Relaxed surfaces of BePo (F-43m)

Miller indices refer to the conventional cell with roughly a = 5.8 Å. A slab's termination, or an adsorbate's site, needn't be the most stable one. Unless it was free, the lattice is the bulk crystal's, which may come from another functional.

A (110) slab (4 Be and 4 Po atoms), relaxed in r2SCAN:
8
Lattice="4.1514 0 0 0 5.871 0 0 0 20.5271" pbc="T T F"
Po 2.076 1.454 6.967
Be 0 0.301 7.682
Be 2.076 2.785 9.132
Po 0 4.27 9.258
Po 2.076 1.335 11.27
Be 0 5.721 11.395
Be 2.076 3.237 12.845
Po 0 4.39 13.56

A (110) slab with CO added as an adsorbate (8 Be, 1 C, 1 O and 8 Po atoms), relaxed in r2SCAN with the first 8 atoms held:
18
Lattice="4.1514 5.871 0 -4.1514 5.871 0 0 0 20.5271" pbc="T T F"
Po -2.076 7.325 5.717
Po 2.076 7.325 5.717
Be 0 0.301 6.432
Be 0 6.172 6.432
Be -2.076 8.656 7.882
Be 2.076 8.656 7.882
Po 0 4.27 8.008
Po 0 10.141 8.008
Po -2.075 7.206 10.024
Po 2.078 7.211 10.001
Be 0.007 5.716 10.134
Be -0.004 11.586 10.135
Be 2.077 3.233 11.613
Be -2.074 3.01 11.88
Po 0.019 4.42 12.306
Po -0.013 10.287 12.306
C 2.084 7.958 13.323
O 2.084 7.41 14.314

A (110) slab with CO added as an adsorbate (8 Be, 1 C, 1 O and 8 Po atoms), relaxed in r2SCAN with the first 8 atoms held:
18
Lattice="4.1514 5.871 0 -4.1514 5.871 0 0 0 20.5271" pbc="T T F"
Po -2.076 7.325 5.717
Po 2.076 7.325 5.717
Be 0 0.301 6.432
Be 0 6.172 6.432
Be -2.076 8.656 7.882
Be 2.076 8.656 7.882
Po 0 4.27 8.008
Po 0 10.141 8.008
Po -2.074 7.205 10.017
Po 2.076 7.204 10.017
Be 0 5.718 10.145
Be 0.002 11.588 10.147
Be -2.077 3.233 11.595
Be 2.08 3.23 11.6
Po 0.001 4.385 12.311
Po 0.002 10.261 12.314
O -0.392 7.477 15.371
C 0.098 6.551 15.788

A (110) slab with CO added as an adsorbate (8 Be, 1 C, 1 O and 8 Po atoms), relaxed in r2SCAN with the first 8 atoms held:
18
Lattice="4.1514 5.871 0 -4.1514 5.871 0 0 0 20.5271" pbc="T T F"
Po -2.076 7.325 5.717
Po 2.076 7.325 5.717
Be 0 0.301 6.432
Be 0 6.172 6.432
Be -2.076 8.656 7.882
Be 2.076 8.656 7.882
Po 0 4.27 8.008
Po 0 10.141 8.008
Po -2.075 7.22 10
Po 2.076 7.2 10.024
Be -0.01 5.715 10.138
Be 0.011 11.587 10.138
Be -2.075 3.224 11.613
Be 2.077 2.989 11.908
Po -0.004 4.39 12.3
Po 0.006 10.262 12.3
O -2.072 7.708 13.332
C -2.07 6.88 14.117

A (110) slab (8 Be and 8 Po atoms), relaxed in r2SCAN with the first 8 atoms held:
16
Lattice="4.1514 5.871 0 -4.1514 5.871 0 0 0 20.5271" pbc="T T F"
Po -2.076 7.325 5.717
Po 2.076 7.325 5.717
Be 0 0.301 6.432
Be 0 6.172 6.432
Be -2.076 8.656 7.882
Be 2.076 8.656 7.882
Po 0 4.27 8.008
Po 0 10.141 8.008
Po -2.075 7.208 10.023
Po 2.076 7.206 10.024
Be 0 5.715 10.148
Be 0 11.586 10.148
Be -2.075 3.234 11.612
Be 2.076 3.241 11.604
Po 0 4.395 12.32
Po 0.001 10.266 12.32
